Relaxed crystal structures

SrCaTi2Ge2O10 (P21), relaxed in r2SCAN+rVV10:
{"group": "P2_1", "cell": {"a": 6.692, "b": 8.958, "c": 7.144, "beta": 113.35}, "sites": [["Sr", "2a", 0.2488, 0, 0.0033], ["Ca", "2a", 0.2496, 0.3442, 0.5012], ["Ti", "2a", 0.2438, 0.6712, 0.7523], ["Ti", "2a", 0.2563, 0.6687, 0.2593], ["Ge", "2a", 0.2507, 0.3552, 0.0006], ["Ge", "2a", 0.2504, 0.9867, 0.5013], ["O", "2a", 0.0506, 0.2377, 0.8312], ["O", "2a", 0.0664, 0.1107, 0.3269], ["O", "2a", 0.1366, 0.8758, 0.6364], ["O", "2a", 0.1577, 0.4615, 0.1555], ["O", "2a", 0.2499, 0.6026, 0.5002], ["O", "2a", 0.2498, 0.7288, 1.0001], ["O", "2a", 0.3435, 0.4621, 0.8461], ["O", "2a", 0.3642, 0.875, 0.3667], ["O", "2a", 0.4348, 0.1118, 0.6734], ["O", "2a", 0.4498, 0.2371, 0.1696]]}

K2Ti6O13 (C2/m), relaxed in r2SCAN+rVV10:
{"group": "C2/m", "cell": {"a": 15.534, "b": 3.781, "c": 9.112, "beta": 99.6}, "sites": [["K", "4i", 0.4541, 0, 0.2428], ["Ti", "4i", 0.1146, 0, 0.0971], ["Ti", "4i", 0.1703, 0, 0.438], ["Ti", "4i", 0.232, 0, 0.7757], ["O", "2a", 0, 0, 0], ["O", "4i", 0.0769, 0, 0.2917], ["O", "4i", 0.1338, 0, 0.6169], ["O", "4i", 0.1674, 0, 0.9169], ["O", "4i", 0.2392, 0, 0.2414], ["O", "4i", 0.2967, 0, 0.5714], ["O", "4i", 0.3585, 0, 0.8862]]}

TiO(SO4) (C2/c), relaxed in r2SCAN+rVV10:
{"group": "C2/c", "cell": {"a": 5.105, "b": 13.702, "c": 9.421, "beta": 90.87}, "sites": [["Ti", "4c", 0.25, 0.25, 0], ["Ti", "4e", 0, 0.0882, 0.25], ["S", "8f", 0.2451, 0.3921, 0.4302], ["O", "8f", 0.0185, 0.3497, 0.088], ["O", "8f", 0.0594, 0.1871, 0.5921], ["O", "8f", 0.2034, 0.1705, 0.1574], ["O", "8f", 0.2254, 0.0318, 0.6749], ["O", "8f", 0.2273, 0.068, 0.4243]]}

LiNdTi2O6 (Pmc21), relaxed in r2SCAN+rVV10:
{"group": "Pmc2_1", "cell": {"a": 7.613, "b": 5.314, "c": 5.505}, "sites": [["Li", "2a", 0, 0.2133, 0], ["Nd", "2b", 0.5, 0.2362, 0.0746], ["Ti", "4c", 0.2328, 0.2605, 0.5973], ["O", "2a", 0, 0.1496, 0.6267], ["O", "2b", 0.5, 0.3246, 0.6401], ["O", "4c", 0.213, 0.4438, 0.9294], ["O", "4c", 0.2974, 0.0383, 0.3486]]}

BaTiO3 (P4mm), relaxed in r2SCAN+rVV10:
{"group": "P4mm", "cell": {"a": 3.967, "c": 4.065}, "sites": [["Ba", "1a", 0, 0, 0], ["Ti", "1b", 0.5, 0.5, 0.4832], ["O", "1b", 0.5, 0.5, 0.0313], ["O", "2c", 0.5, 0, 0.5182]]}

Na2Ti6O13 (C2/m), relaxed in r2SCAN+rVV10:
{"group": "C2/m", "cell": {"a": 15.027, "b": 3.721, "c": 9.184, "beta": 98.82}, "sites": [["Na", "4i", 0.4613, 0, 0.2663], ["Ti", "4i", 0.1147, 0, 0.0964], ["Ti", "4i", 0.1649, 0, 0.4359], ["Ti", "4i", 0.227, 0, 0.7693], ["O", "2a", 0, 0, 0], ["O", "4i", 0.069, 0, 0.2923], ["O", "4i", 0.1254, 0, 0.6149], ["O", "4i", 0.163, 0, 0.9137], ["O", "4i", 0.2408, 0, 0.2473], ["O", "4i", 0.2976, 0, 0.5707], ["O", "4i", 0.356, 0, 0.881]]}

Al2TiO5 (Cmcm), relaxed in r2SCAN+rVV10:
{"group": "Cmcm", "cell": {"a": 3.588, "b": 9.329, "c": 9.647}, "sites": [["Al", "8f", 0, 0.1404, 0.056], ["Ti", "4c", 0, 0.8153, 0.25], ["O", "4c", 0, 0.2352, 0.25], ["O", "8f", 0, 0.0447, 0.6171], ["O", "8f", 0, 0.3129, 0.5664]]}

MgTi2O5 (Cmcm), relaxed in r2SCAN+rVV10:
{"group": "Cmcm", "cell": {"a": 3.723, "b": 9.704, "c": 9.985}, "sites": [["Mg", "4c", 0, 0.1963, 0.25], ["Ti", "8f", 0, 0.1328, 0.5671], ["O", "4c", 0, 0.7828, 0.25], ["O", "8f", 0, 0.0466, 0.1133], ["O", "8f", 0, 0.3139, 0.0622]]}

Cs2TiGe3O9 (P63/m), relaxed in r2SCAN+rVV10:
{"group": "P6_3/m", "cell": {"a": 7.17, "c": 10.394}, "sites": [["Cs", "4f", "1/3", "2/3", 0.0562], ["Ti", "2b", 0, 0, 0], ["Ge", "6h", 0.3686, 0.1369, 0.25], ["O", "6h", 0.4915, 0.4209, 0.25], ["O", "12i", 0.0286, 0.7919, 0.6075]]}

BaTi2O5 (C2), relaxed in r2SCAN+rVV10:
{"group": "C2", "cell": {"a": 16.866, "b": 3.916, "c": 9.413, "beta": 103.05}, "sites": [["Ba", "2a", 0, 0, 0], ["Ba", "4c", 0.1314, 0.9981, 0.4821], ["Ti", "4c", 0.039, 0.4725, 0.7099], ["Ti", "4c", 0.1664, 0.5053, 0.1947], ["Ti", "4c", 0.2067, 0.5095, 0.8726], ["O", "2b", 0, 0.5095, 0.5], ["O", "4c", 0.0355, 0.0143, 0.7101], ["O", "4c", 0.0577, 0.5105, 0.2116], ["O", "4c", 0.1087, 0.505, 0.9276], ["O", "4c", 0.1527, 0.5056, 0.6847], ["O", "4c", 0.1749, 0.0062, 0.1621], ["O", "4c", 0.2114, 0.503, 0.3779], ["O", "4c", 0.2347, 0.0072, 0.8988]]}

K2TiSi3O9 (R3), relaxed in r2SCAN+rVV10:
{"group": "R3", "cell": {"a": 9.995, "c": 14.649}, "sites": [["K", "3a", 0, 0, 0], ["K", "9b", 0.0055, 0.7768, 0.5013], ["Ti", "3a", 0, 0, 0.2782], ["Ti", "3a", 0, 0, 0.7589], ["Si", "9b", 0.0676, 0.3448, 0.331], ["Si", "9b", 0.1232, 0.351, 0.8302], ["O", "9b", 0.0315, 0.3544, 0.2227], ["O", "9b", 0.039, 0.175, 0.3548], ["O", "9b", 0.0748, 0.8909, 0.8368], ["O", "9b", 0.095, 0.3877, 0.7246], ["O", "9b", 0.1781, 0.1312, 0.1984], ["O", "9b", 0.1854, 0.0925, 0.6827]]}
